Relaxed surfaces of KBi5Nb4O18 (Cm)

Miller indices refer to the conventional cell with roughly a = 5.6 Å, b = 25.3 Å, c = 5.6 Å, beta = 91.0°. A slab's termination, or an adsorbate's site, needn't be the most stable one. Unless it was free, the lattice is the bulk crystal's, which may come from another functional.

A (151) slab (20 Bi, 4 K, 16 Nb and 72 O atoms), relaxed in r2SCAN with the first 44 atoms held:
112
Lattice="7.9658 0 0 1.9199 15.8961 0 0 0 27.9514" pbc="T T F"
O 1.958 5.03 11.942
O 4.096 12.271 12.155
Bi 5.764 0.285 12.29
Bi 7.742 3.447 12.277
Bi 1.592 0.169 12.42
Bi 3.569 3.35 12.422
Nb 5.916 12.405 12.431
Nb 1.928 12.453 12.398
K 7.919 9.542 12.634
Bi 3.588 9.571 12.596
O 8.07 12.286 12.652
Nb 5.939 6.657 12.836
Nb 1.961 6.638 12.89
O 8.108 6.938 12.952
O 4.116 6.453 13.06
O 3.94 1.129 13.201
O 7.799 1.075 13.301
O 2.314 13.954 13.445
O 5.889 10.895 13.759
O 5.912 13.722 13.754
O 2.424 11.141 13.941
O 2.328 8.473 14.011
O 6.108 8.145 14.432
O 6.435 5.487 14.488
O 2.371 2.879 14.721
O 1.934 5.725 14.682
O 7.742 15.775 14.841
O 3.883 15.859 14.765
O 5.969 2.637 15.022
O 8.108 9.878 15.236
Bi 3.787 1.054 15.357
Bi 3.73 13.788 15.371
Bi 7.58 0.957 15.502
Nb 1.961 10.012 15.511
Nb 5.939 10.06 15.479
Bi 7.523 13.672 15.501
K 3.965 7.149 15.714
Bi 7.599 7.178 15.677
O 4.116 9.893 15.732
Nb 1.985 4.264 15.916
Nb 5.973 4.245 15.971
O 4.153 4.545 16.032
O 8.127 4.06 16.14
O 1.905 14.632 16.282
K 4.152 11.802 7.837
O 6.285 13.729 8.136
O 7.791 1.019 8.23
O 9.24 13.977 8.16
O 6.294 10.427 8.303
O 2.495 7.866 8.636
O 1.772 10.826 8.563
O 5.705 4.835 8.774
O 2.054 5.033 8.786
O 5.705 7.567 9.102
Nb 2.033 15.415 9.12
Bi 1.881 3.044 9.24
Bi 8.302 12.319 9.17
O 3.958 15.284 9.223
Bi 5.834 2.76 9.361
Bi 7.162 6.117 9.526
Nb 5.803 14.805 9.462
Bi 3.567 6.349 9.626
O 5.015 0.328 9.749
Nb 1.943 9.326 9.701
Nb 5.957 9.501 9.777
O 8.097 8.953 9.934
O 4.072 9.665 9.948
O 7.892 3.506 10.13
O 3.813 3.264 10.262
O 1.781 13.119 10.629
O 7.772 0.031 10.896
O 6.346 10.965 11.032
O 6.188 13.852 11.011
O 2.48 7.803 11.363
O 2.021 10.471 11.421
O 6.399 5.317 11.516
O 5.945 2.364 11.612
O 1.784 2.283 11.722
O 5.87 8.088 11.694
O 5.757 14.589 16.405
O 6.335 11.529 16.603
O 1.895 8.39 16.698
O 2.064 11.271 16.885
O 6.474 8.699 16.97
O 6.253 6.07 17.078
O 2.395 2.674 17.362
O 6.266 0.55 17.636
O 2.199 5.54 17.598
O 7.84 13.458 17.847
O 5.812 3.469 17.857
O 3.774 13.519 17.932
Nb 2.062 7.801 18.433
Bi 1.769 14.345 18.505
O 3.936 7.307 18.588
Bi 7.418 11.325 18.555
Bi 5.711 14.377 18.612
Bi 4.081 5.039 18.701
Bi 3.39 11.329 18.66
Nb 6.304 1.931 18.838
Nb 6.273 7.591 18.78
O 8.256 7.256 18.944
Nb 2.004 2.202 19.101
O 2.363 0.437 19.277
O 2.154 9.387 19.264
O 5.809 12.342 19.372
O 8.09 2.345 19.483
O 1.788 12.386 19.457
O 6.148 9.155 19.614
O 5.856 6.164 19.894
O 5.141 1.629 20.096
O 2.747 3.594 20.069
K 8.13 4.983 20.319

A (010) slab (5 Bi, 1 K, 4 Nb and 18 O atoms), relaxed in r2SCAN with the first 10 atoms held:
28
Lattice="5.5544 0 0 -0.1166 5.5941 0 0 0 26.3551" pbc="T T F"
Bi 2.739 5.206 11.042
Bi 5.317 2.418 11.054
O 1.204 1.281 12.279
O 3.981 1.281 12.318
O 1.312 4.07 12.299
O 4.089 4.07 12.298
Bi 2.54 2.418 13.543
Bi -0.038 5.206 13.555
O 2.409 0.269 14.593
O 0.119 3.071 14.587
O 3.938 4.437 7.811
O 4.013 1.632 7.872
O 1.211 1.632 8.031
Nb 2.703 2.875 8.247
O 1.179 4.425 8.153
Nb 5.473 0.078 8.261
O 5.215 0.202 10.084
O 2.87 2.982 10.078
Nb 2.772 0.035 16.421
O 3.659 1.996 16.387
Nb -0.047 2.873 16.437
O 4.229 4.681 16.378
O 1.017 1.403 16.687
O 1.456 4.165 16.847
O 2.928 0.492 18.441
Bi 2.944 2.596 18.369
O 5.006 2.931 18.488
K 0.072 0.001 18.752

A (130) slab (15 Bi, 3 K, 12 Nb and 54 O atoms), relaxed in r2SCAN with the first 39 atoms held:
84
Lattice="5.5953 0 0 0.1736 15.0657 0 0 0 29.8887" pbc="T T F"
Bi 5.495 13.914 12.407
O 1.738 7.039 12.511
O 2.005 2.289 12.568
O 4.494 6.807 12.673
O 1.545 12.21 12.668
O 4.738 1.982 12.825
O 4.331 12.134 12.817
O 0.602 4.547 12.899
O 3.3 9.363 12.854
Bi 2.771 4.497 12.974
O 3.357 14.712 13.072
Bi 5.437 10.285 13.332
Nb 3.021 1.285 13.952
Nb 0.239 6.415 13.98
Bi 2.654 12.511 14.5
O 0.45 8.124 14.71
O 3.116 3.301 14.776
O 2.005 5.73 14.851
O 0.508 13.484 14.934
O 1.487 10.707 15.003
O 1.622 0.866 15.079
K 0.198 3.077 15.114
O 4.274 10.599 15.131
O 4.738 5.612 15.233
O 4.378 0.806 15.356
Bi 2.596 8.902 15.437
Nb 0.297 14.82 16.225
Nb 3.021 4.845 16.314
Bi 5.38 10.844 17.034
O 1.622 3.968 17.138
O 2.063 14.284 17.195
O 4.378 3.737 17.3
O 1.429 9.139 17.295
O 4.216 9.064 17.445
O 0.487 1.477 17.526
O 3.184 6.292 17.481
O 4.796 13.978 17.452
Bi 2.655 1.427 17.602
O 3.242 11.642 17.699
O 2.61 5.353 7.878
Bi 5.612 1.77 8.126
O 1.467 0.082 8.216
O 4.381 0.071 8.183
O 0.799 7.968 8.214
Bi 2.884 7.58 8.323
O 4.38 9.991 8.357
O 3.585 2.721 8.585
Bi 0.355 13.363 8.699
Nb 0.184 9.453 9.323
Nb 3.092 4.361 9.371
Bi 2.914 0.333 9.8
O 0.901 11.179 9.807
O 3.325 6.373 10.098
O 0.26 1.587 10.234
O 2.269 8.793 10.196
O 1.894 13.581 10.248
O 1.606 3.949 10.332
K 0.352 6.24 10.435
O 4.606 13.609 10.376
O 4.517 3.997 10.772
O 4.955 8.702 10.784
Bi 2.748 11.701 10.924
Nb 0.218 2.888 11.654
Nb 3.148 7.926 11.696
Bi 5.53 7.326 18.114
Nb 0.17 3.388 18.6
Nb 3.12 13.387 18.65
Bi 2.742 9.455 19.086
O 0.216 5.103 19.221
O 3.014 0.19 19.298
O 1.95 2.784 19.404
O 0.154 10.315 19.387
O 1.484 7.685 19.62
O 4.146 7.641 19.722
O 1.577 12.933 19.693
Bi 2.777 6.008 19.761
O 4.873 2.506 20.034
O 4.256 12.879 20.159
Nb 0.214 11.832 20.466
Nb 3.138 2.71 20.945
K 0.566 0.229 20.962
O 3.066 4.372 21.616
O 2.639 1.526 22.13
O 0.539 11.481 22.123

A (111) slab (15 Bi, 3 K, 12 Nb and 54 O atoms), relaxed in r2SCAN with the first 28 atoms held:
84
Lattice="7.9658 0 0 1.9772 12.704 0 0 0 26.353" pbc="T T F"
O 4.515 10.648 11.634
O 7.98 10.95 11.689
Bi 3.702 0 11.854
K 2.045 12.697 11.901
O 6.003 1.721 12.229
Bi 3.844 5.033 12.235
O 2.538 2.025 12.268
Bi 7.638 4.995 12.406
O 2.02 6.213 12.623
O 5.879 6.215 12.736
O 8.417 8.48 13.103
O 2.233 10.573 13.442
O 4.049 8.415 13.484
Nb 4.053 10.281 13.534
Nb 8.031 10.272 13.477
O 4.419 12.429 13.624
O 6.207 10.202 13.772
O 0.256 1.548 14.013
Nb 6.054 1.825 14.138
Nb 2.076 1.799 14.189
O 8.2 12.347 14.151
O 6.44 3.645 14.325
O 4.23 1.802 14.44
Bi 1.867 7.193 14.544
O 8.009 5.952 14.556
O 2.072 3.592 14.708
O 3.902 5.916 14.663
Bi 5.66 7.178 14.719
K 3.924 0.506 7.732
Bi 7.877 0.419 7.811
O 8.52 11.349 7.881
O 3.553 11.802 8.011
O 1.692 1.987 8.402
O 6.43 2.852 8.435
Bi 3.514 5.522 8.783
O 5.835 6.544 8.754
O 1.812 6.676 8.822
Bi 7.349 5.11 8.987
O 4.461 9.143 9.224
O 6.202 11.334 9.55
O 7.814 8.975 9.629
Nb 7.999 10.84 9.614
Nb 3.931 10.875 9.646
O 6.799 0.455 9.682
O 4.257 1.926 10.04
O 2.154 10.593 10.046
Nb 2.014 2.292 10.189
Nb 6.081 2.274 10.171
O 2.647 4.159 10.23
O 2.131 0.218 10.383
Bi 5.782 7.908 10.445
O 6.136 4.267 10.639
O 3.916 6.522 10.629
O 8.234 2.606 10.675
O 7.858 6.41 10.719
Bi 1.599 7.763 10.689
O 8.523 9.929 15.498
O 4.095 10.329 15.596
Bi 9.768 12.171 15.651
K 6.134 12.157 15.83
O 1.977 0.974 16.1
O 6.598 1.355 16.095
Bi 7.849 4.512 16.334
Bi 3.709 4.383 16.505
O 1.926 5.754 16.614
O 6.033 5.818 16.554
Nb 8.189 9.902 17.338
Nb 4.147 10.042 17.453
O 6.381 10.079 17.472
O 8.501 11.861 17.487
O 4.561 8.224 17.824
O 2.33 9.883 17.773
Nb 2.121 1.162 17.948
O 2.431 2.952 17.899
O 8.27 8.104 17.935
Nb 6.214 1.39 17.965
O 6.16 3.154 18.009
O 4.405 1.017 18.218
O 4.341 11.807 18.162
O 7.954 5.342 18.437
O 3.942 5.458 18.379
O 0.31 1.155 18.486
Bi 5.741 6.519 18.544
Bi 1.672 6.522 18.593

A (151) slab (20 Bi, 4 K, 16 Nb and 72 O atoms), relaxed in r2SCAN with the first 48 atoms held:
112
Lattice="7.9658 0 0 1.9199 15.8961 0 0 0 28.1338" pbc="T T F"
O 1.992 0.939 11.784
O 4.348 13.989 11.822
O 7.799 10.99 11.943
O 3.94 11.073 11.867
O 7.947 13.747 12.124
O 8.165 5.092 12.338
Bi 3.787 9.003 12.472
Bi 5.764 12.164 12.459
Nb 2.019 5.226 12.613
Nb 5.996 5.274 12.581
Bi 7.58 8.886 12.603
Bi 1.592 12.067 12.604
K 4.022 2.363 12.816
Bi 7.656 2.392 12.779
O 4.173 5.107 12.834
Nb 3.962 15.375 13.018
Nb 7.95 15.355 13.073
O 6.13 15.655 13.134
O 2.139 15.17 13.242
O 1.963 9.846 13.383
O 5.822 9.793 13.483
O 6.383 6.775 13.627
O 1.992 3.716 13.941
O 2.015 6.543 13.936
O 6.493 3.963 14.123
O 6.396 1.294 14.193
O 2.211 0.967 14.614
O 4.458 14.204 14.67
O 7.951 8.68 14.948
O 8.36 11.596 14.903
O 7.923 14.442 14.864
O 3.845 8.597 15.024
O 3.992 11.354 15.204
O 4.21 2.699 15.418
Bi 1.81 9.771 15.539
Bi 7.799 6.61 15.553
Nb 6.03 2.833 15.693
Nb 2.042 2.881 15.661
Bi 3.626 6.493 15.683
Bi 5.603 9.674 15.685
Bi 3.702 -0.001 15.859
O 8.184 2.714 15.914
K 1.988 15.866 15.897
Nb 7.974 12.982 16.099
Nb 3.996 12.962 16.153
O 2.176 13.262 16.214
O 6.15 12.777 16.323
O 5.974 7.453 16.464
K 8.117 4.502 7.806
O 2.117 9.237 7.859
O 2.199 6.26 8.353
O 2.321 3.286 8.55
O 4.752 7.635 8.611
O 5.829 3.559 8.672
O 6.451 0.66 8.769
O 3.729 13.332 8.986
O 7.905 13.698 9.028
Nb 1.929 8.007 9.082
O 1.816 0.275 9.199
O 7.925 7.893 9.186
Bi 3.432 4.956 9.543
Bi 7.827 11.698 9.465
Bi 3.684 11.27 9.624
Nb 6.111 7.652 9.739
Bi 5.145 14.637 9.706
Nb 5.937 2.213 9.817
Bi 9.387 15.096 9.797
Nb 1.996 2.1 9.959
O 4.133 1.765 10.099
O 8.115 2.339 10.13
O 5.88 12.162 10.335
O 1.795 11.991 10.421
O 2.585 9.065 10.535
O 5.936 6.111 10.808
O 5.84 9.053 10.901
O 2.477 6.315 11.063
O 2.436 3.666 11.172
O 6.542 0.59 11.558
O 6.105 3.346 11.586
O 1.831 7.402 16.559
O 2.431 4.335 16.803
O 6.133 4.151 17.021
O 6.003 1.286 17.09
O 2.59 1.612 17.123
O 4.381 14.841 17.277
O 8.156 11.179 17.586
O 4.077 9.311 17.694
O 8.185 14.057 17.803
O 3.934 6.351 18.011
O 3.956 12.247 18.044
O 7.829 6.367 18.093
O 0.317 0.267 18.73
Bi 5.869 7.245 18.683
Nb 2.145 0.818 18.75
Bi 7.452 4.214 18.815
Bi 3.547 4.313 18.763
Bi 1.772 7.298 18.776
Nb 4.067 10.623 18.939
Nb 5.983 0.73 18.964
O 4.059 0.377 19.149
Nb 7.824 10.692 19.311
K 5.998 13.636 19.331
Bi 9.532 13.81 19.381
O 8.058 8.879 19.505
O 1.897 5.292 19.563
O 5.862 5.29 19.623
O 5.903 10.754 19.629
O 2.022 2.326 19.656
O 6.215 2.317 19.719
O 2.556 10.45 19.875
O 8.265 15.221 20.239
O 8.3 12.229 20.275

A (15-1) slab (20 Bi, 4 K, 16 Nb and 72 O atoms), relaxed in r2SCAN with the first 43 atoms held:
112
Lattice="7.8016 0 0 -1.8774 16.0228 0 0 0 27.8543" pbc="T T F"
O 0.151 5.107 11.758
Nb 2.022 5.44 11.975
Nb 5.978 5.429 11.96
O -1.759 15.982 12.096
K 3.979 2.517 12.194
Bi 1.627 11.996 12.346
Bi 3.563 8.809 12.36
Nb 0.17 15.63 12.425
Nb 4.016 15.613 12.418
Bi 0.028 2.3 12.467
Bi -0.165 8.68 12.502
Bi 5.701 11.887 12.504
O 2.145 15.9 12.693
O 1.93 7.113 12.807
O 1.816 9.901 13.016
O 6.215 6.877 13.115
O 5.827 9.809 13.102
O 5.829 4.084 13.214
O 2.311 4.325 13.42
O 1.81 1.509 13.464
O 6.242 1.381 13.626
O 4.305 14.46 13.834
O 0.021 14.715 14.021
O -0.005 11.946 14.1
O 4.279 11.701 14.399
O 3.752 8.633 14.552
O 0.118 3.195 14.663
O -0.039 8.571 14.661
O 4.022 2.632 14.878
Nb 2.048 2.954 15.08
Nb 5.894 2.965 15.095
O 2.112 13.507 15.217
K 0.049 0.042 15.315
Bi -0.367 6.334 15.481
Bi 5.499 9.521 15.467
Nb 0.086 13.138 15.538
Nb 4.042 13.155 15.546
Bi 3.707 6.205 15.623
Bi 1.771 9.412 15.624
Bi 2.022 15.848 15.588
O 6.017 13.425 15.813
O 5.802 4.638 15.928
O 5.687 7.426 16.136
O 2.162 0.329 8.046
O 2.146 3.47 8.006
O 0.057 7.898 8.106
O 3.961 7.842 8.23
O -0.051 13.417 8.413
O 3.735 13.371 8.371
O 5.909 0.267 8.495
Nb 1.99 7.925 8.791
Nb 5.934 7.94 8.811
K 0.123 4.803 8.941
Nb 2.012 1.825 9.019
O 4.139 2.335 8.965
Bi 3.806 4.483 9.133
O 0.053 2.185 9.2
Bi 1.506 14.518 9.237
Bi 5.307 14.487 9.178
Bi 3.78 11.422 9.333
Bi -0.151 11.471 9.269
Nb 5.972 1.844 9.407
O 5.884 9.445 9.705
O 1.914 6.556 9.916
O 1.974 9.301 9.882
O 5.717 12.311 9.928
O 1.855 12.254 9.989
O 6.155 6.726 10.09
O 5.751 3.943 10.237
O 2.425 3.995 10.608
O 2.271 1.011 10.737
O 4.019 14.439 10.957
O 5.869 1.201 11.084
O 0.41 14.22 11.207
O -0.126 11.129 11.43
O 3.839 11.076 11.521
O 4.09 5.789 11.647
O 1.906 1.622 16.28
O 2.351 4.363 16.347
O 1.819 7.347 16.277
O 3.861 15.125 16.479
O 6.235 1.993 16.632
O 0.42 14.871 16.699
O 3.767 9.537 16.854
O 0.262 11.8 16.873
O 3.9 12.461 17.258
O -0.178 6.093 17.621
O 3.787 6.218 17.73
O 3.993 0.578 17.76
O 0.045 0.013 17.967
O 5.795 10.767 18.039
Nb 1.965 0.227 18.281
Nb 5.916 0.176 18.266
Bi 3.149 3.659 18.436
Bi 7.15 3.371 18.468
Bi 1.644 6.957 18.534
O -0.199 8.723 18.518
Nb -0.056 10.599 18.506
Bi 5.714 6.811 18.63
O 1.932 10.421 18.569
Nb 3.84 10.222 18.678
Bi 5.367 12.991 18.832
O 1.841 2.036 18.968
O 5.681 4.678 19.155
O 1.713 4.899 19.233
O 6.116 1.733 19.338
O 3.914 14.74 19.351
O 4.089 8.686 19.549
O 0.309 15.208 19.658
O 4.127 11.736 19.909
O -0.273 11.58 19.974
K 1.859 13.193 20.335

A (112) slab (25 Bi, 5 K, 20 Nb and 90 O atoms), relaxed in r2SCAN with the first 54 atoms held:
140
Lattice="12.5421 0 0 2.4857 12.6144 0 0 0 27.8154" pbc="T T F"
O 5.613 6.074 11.818
O 12.036 6.1 11.753
Nb 3.826 10.236 11.814
O 3.749 8.371 11.856
O 4.249 12.373 11.91
K 10.106 12.365 11.991
Bi 7.328 4.783 12.107
Nb 1.341 1.873 12.234
Bi 13.833 7.283 12.246
O 1.264 3.693 12.639
O 12.438 10.229 12.602
O 5.797 10.105 12.711
O 8.02 8.279 12.843
O 9.952 1.725 13.007
O 9.551 5.94 12.982
Nb 7.624 10.101 12.992
O 3.311 1.825 13.139
O 3.127 5.953 13.051
Bi 13.575 12.258 13.071
Bi 11.348 4.684 13.235
Nb 5.138 1.774 13.415
O 5.535 3.59 13.625
Bi 4.842 7.162 13.587
O 9.71 10.334 13.615
O 7.676 12.207 13.584
O 3.186 10.428 13.711
O 7.224 1.424 13.981
O 0.701 1.313 14.056
O 7.065 5.857 14.218
O 13.184 5.831 14.283
O 11.32 8.127 14.321
Nb 11.397 9.992 14.28
O 11.82 12.129 14.375
K 5.134 12.121 14.457
Bi 2.356 4.54 14.573
Nb 8.912 1.629 14.699
Bi 8.862 7.039 14.712
O 8.834 3.45 15.105
O 7.466 9.986 15.067
O 13.368 9.862 15.176
O 3.049 8.036 15.308
O 4.579 5.697 15.447
O 4.981 1.482 15.473
O 10.698 5.71 15.516
Nb 2.653 9.858 15.457
Bi 8.603 12.015 15.537
O 10.882 1.582 15.604
Bi 6.376 4.441 15.7
Nb 12.709 1.531 15.88
O 2.705 11.964 16.05
O 13.105 3.347 16.09
Bi 12.413 6.919 16.052
O 4.739 10.09 16.081
O 10.757 10.185 16.176
O 4.149 11.089 7.125
O 1.656 1.995 7.434
Bi 8.979 0.332 7.946
O 5.48 8.823 7.937
O 7.194 6.363 7.992
O 7.678 2.099 8.22
O 13.213 6.452 8.165
Nb 5.413 10.673 8.236
O 7.472 10.856 8.343
Nb 2.896 2.207 8.632
O 4.901 1.971 8.707
Bi 8.567 5.068 8.72
K 0.109 0.058 8.794
Bi 2.209 7.624 8.831
O 12.766 11.204 8.814
O 2.939 0.073 8.9
O 2.839 4.041 8.896
O 10.316 1.541 9.088
O 9.875 12.161 9.106
O 10.535 6.151 9.289
O 4.246 6.51 9.284
Bi 6.191 7.517 9.439
O 8.826 8.626 9.379
Nb 8.902 10.467 9.482
Bi 12.43 5.155 9.598
Nb 6.51 2.224 9.656
O 6.477 4.05 9.932
O 4.91 10.417 10.139
O 13.287 8.585 10.281
O 10.791 10.046 10.386
O 1.932 6.184 10.527
Nb 12.619 10.414 10.47
O 2.47 1.974 10.595
O 8.234 6.067 10.585
Bi 3.816 4.975 10.668
O 8.231 2.064 10.824
Nb 10.098 1.97 10.94
Bi 6.105 12.572 10.888
Bi 9.918 7.392 11.003
O 10.51 3.76 11.12
O 2.191 10.667 11.073
O 8.119 10.757 11.171
O 12.595 12.415 11.185
O 12.235 1.636 11.416
O 5.644 1.6 11.491
O 8.241 0.955 16.484
O 2.215 1.099 16.568
O 2.1 5.577 16.634
O 8.156 5.697 16.703
O 6.285 7.797 16.761
Nb 6.488 9.678 16.84
O 6.856 11.885 16.824
K 12.694 11.869 16.856
Bi 9.889 4.418 17.181
Bi 3.84 6.808 17.157
Nb 3.981 1.233 17.36
O 10.845 7.84 17.54
O 4.011 3.169 17.614
O 8.317 9.479 17.612
O 2.51 9.648 17.602
Bi 4.176 11.655 17.838
O 12.295 1.366 17.989
O 12.193 5.485 17.995
Bi 1.339 4.218 18.097
Nb 10.189 9.824 18.062
Nb 7.786 1.283 18.248
O 8.018 3.078 18.218
O 5.788 5.475 18.189
O 5.905 1.242 18.353
Bi 7.541 6.819 18.387
O 5.737 10.117 18.513
O 10.034 11.646 18.48
O 12.248 9.935 18.624
O 3.285 0.571 18.915
O 9.471 5.756 18.98
O 3.111 5.343 19.106
Nb 13.976 9.837 19.175
O 9.492 0.919 19.25
Bi 4.721 4.102 19.341
Nb 11.375 0.869 19.546
Bi 11.1 7.04 19.456
O 9.899 8.875 19.703
K 7.64 11.458 19.758
O 14.459 11.635 19.821
O 14.131 8.462 20.233
O 11.849 1.938 20.815

A (11-2) slab (25 Bi, 5 K, 20 Nb and 90 O atoms), relaxed in r2SCAN with the first 51 atoms held:
140
Lattice="12.3339 0 0 -2.4751 12.6165 0 0 0 27.9276" pbc="T T F"
O 4.236 1.182 11.69
O 10.622 1.064 11.83
Bi 5.877 4.353 11.846
O 6.491 7.91 11.781
Nb 6.265 9.746 12.037
O 5.92 11.898 11.98
Bi -0.064 6.829 12.22
O 4.285 9.799 12.215
K 0.066 11.87 12.263
O 4.171 5.57 12.378
O -1.565 9.664 12.428
Nb 8.74 1.38 12.464
O 10.482 5.542 12.458
O 6.76 1.292 12.628
O 8.966 3.23 12.577
O 2.311 7.815 12.793
O 0.91 1.382 12.863
Bi 2.411 4.203 13.223
Bi 8.353 6.703 13.348
Nb 2.522 9.6 13.311
O 2.799 11.77 13.257
O 4.786 3.122 13.588
O 6.646 5.405 13.628
Nb 4.997 1.27 13.741
O 0.624 5.417 13.711
O 6.711 9.842 13.825
Bi 8.774 11.71 13.86
O 0.763 9.93 13.986
O 9.186 0.93 14.197
O 3.238 0.812 14.337
O -0.893 7.659 14.288
Bi 10.828 4.101 14.353
Nb -1.119 9.494 14.544
O -1.463 11.647 14.487
Bi 4.886 6.577 14.727
O 9.235 9.548 14.722
K 5.017 11.618 14.77
O 9.121 5.318 14.885
O 3.385 9.413 14.935
Nb 1.356 1.129 14.97
O 3.099 5.29 14.965
O 11.71 1.041 15.134
O 1.582 2.978 15.084
O 7.261 7.563 15.3
O 5.86 1.131 15.37
Bi 7.361 3.951 15.729
Nb 7.473 9.348 15.817
O 7.749 11.519 15.764
Bi 0.969 6.452 15.855
O 9.736 2.871 16.095
O -0.738 5.154 16.134
O 5.311 9.662 7.046
O 7.007 2.776 7.622
Bi 4.865 4.259 8.239
O 5.185 12.456 8.157
Nb 4.663 10.6 8.337
O 3.275 2.74 8.4
O 2.737 10.247 8.494
Bi 10.619 7.203 8.633
Bi -1.578 12.156 8.618
O 8.949 5.971 8.688
Nb 6.925 1.549 8.894
O 9.283 10.535 8.956
O 5.293 0.547 9.089
O 3.172 5.296 9.15
O -0.092 1.348 9.269
Bi 1.343 4.152 9.493
O -0.553 9.937 9.494
O 0.368 12.553 9.527
Nb 1.295 9.694 9.64
K 7.417 12.275 9.588
Bi 7.326 7.049 9.749
O 1.433 7.902 9.69
O 5.439 2.927 9.823
O 5.684 5.669 9.845
Nb 3.739 1.53 9.883
O -0.844 5.844 9.911
O 5.559 10.065 9.89
O 8.148 1.68 10.333
O 9.731 8.112 10.304
O 2.041 2.51 10.683
Bi 9.838 4.478 10.66
Bi 3.353 6.804 10.719
Nb 9.845 10.018 10.729
O -2.01 11.993 10.815
Nb 0.038 1.606 11.201
O -0.435 3.397 11.189
O 1.66 5.49 11.245
O 8.017 5.726 11.293
O 1.812 10.193 11.327
Bi 3.816 11.953 11.397
O 8.099 10.214 11.468
Nb 9.909 1.009 16.187
O 5.553 5.163 16.342
Bi 1.437 11.095 16.262
O -0.56 9.601 16.358
O 5.775 9.709 16.507
O 8.244 0.536 16.835
O 1.83 0.594 16.785
O 4.113 7.432 16.821
Bi 3.52 3.977 16.893
O 3.502 11.422 17.082
Nb 3.992 9.248 17.211
K 9.985 11.276 17.183
Bi 9.871 6.2 17.255
O 1.96 9.277 17.309
O 1.764 5.132 17.387
O 7.986 5.066 17.453
O 8.399 9.046 17.453
Nb 6.411 0.707 17.644
O 6.775 2.666 17.645
O 10.905 0.927 17.886
O 0.228 7.302 18.036
O 4.433 0.848 18.194
O 0.488 11.208 18.325
Bi 5.881 6.139 18.407
Nb 2.545 0.748 18.5
Bi -0.168 3.686 18.5
Nb 0.213 9.182 18.568
O 2.274 2.512 18.676
O 10.259 4.691 18.668
O 4.025 5.138 18.663
O 4.436 9.304 18.941
Bi 8.161 3.595 19.134
O 8.218 11.161 19.055
Bi 1.989 6.28 19.243
O 7.03 0.318 19.26
O 8.913 7.172 19.276
Nb 8.881 8.955 19.325
O -1.617 9.414 19.263
O 0.987 0.146 19.61
Nb 11.447 0.542 19.705
O 6.658 4.783 19.812
O 0.687 4.901 19.961
O 1.154 8.978 20.033
O 11.499 2.317 20.1
K 2.773 11.041 20.075
Bi 6.638 11.05 20.386
O 7.727 9.265 20.799
O 10.323 0.023 21.14

A (110) slab (10 Bi, 2 K, 8 Nb and 36 O atoms), relaxed in r2SCAN with the first 20 atoms held:
56
Lattice="5.5953 0 0 0.0579 12.8568 0 0 0 26.2078" pbc="T T F"
O 1.371 7.081 11.356
O 4.158 7.026 11.514
O 0.487 0.577 11.61
Bi 2.655 0.557 11.698
Nb 0.123 2.709 11.947
O 0.335 4.566 12.012
O 1.947 11.207 12.114
Bi 2.481 5.554 12.411
O 4.68 11.014 12.464
O 1.889 2.383 13.006
Bi 5.264 7.94 13.202
O 4.622 2.41 13.405
O 3.126 8.924 13.535
O 3 0.09 13.81
Nb 2.963 10.769 13.766
O 1.313 6.444 14.059
K 0.082 0.003 14.206
O 4.1 6.427 14.225
Nb 2.905 2.084 14.689
O 1.564 10.784 14.969
O 3.427 12.791 7.157
O 3.29 3.057 7.843
K 5.593 1.437 7.991
Bi 5.525 9.071 8.089
O 3.287 9.98 8.202
Nb 3.088 11.8 8.564
O 1.314 7.594 8.78
O 4.279 7.585 8.852
O 1.46 12.185 9.39
Nb 2.936 3.41 9.53
O 2.924 5.211 9.906
O 4.367 12.23 9.916
Bi 5.518 6.129 9.971
O 1.34 2.64 10.136
O 0.193 9.836 10.072
Bi 2.73 8.413 10.188
O 4.277 2.567 10.621
Nb 0.204 11.473 11.066
O 4.225 10.935 15.314
O 2.552 3.804 15.41
Bi 5.324 4.936 15.527
O 0.122 8.417 15.598
O 1.444 1.345 15.667
Bi 2.583 7.294 15.701
O 4.154 1.61 15.953
Nb 0.289 10.004 16.485
O 3.847 5.77 16.816
O 1.201 5.904 16.797
Nb 0.444 1.411 17.249
Bi 3.365 11.608 17.248
O 0.214 3.374 17.282
O 5.488 12.433 17.261
O 1.848 9.892 17.414
Bi 2.362 4.287 17.527
O 4.571 9.997 17.828
O 1.773 1.389 18.407
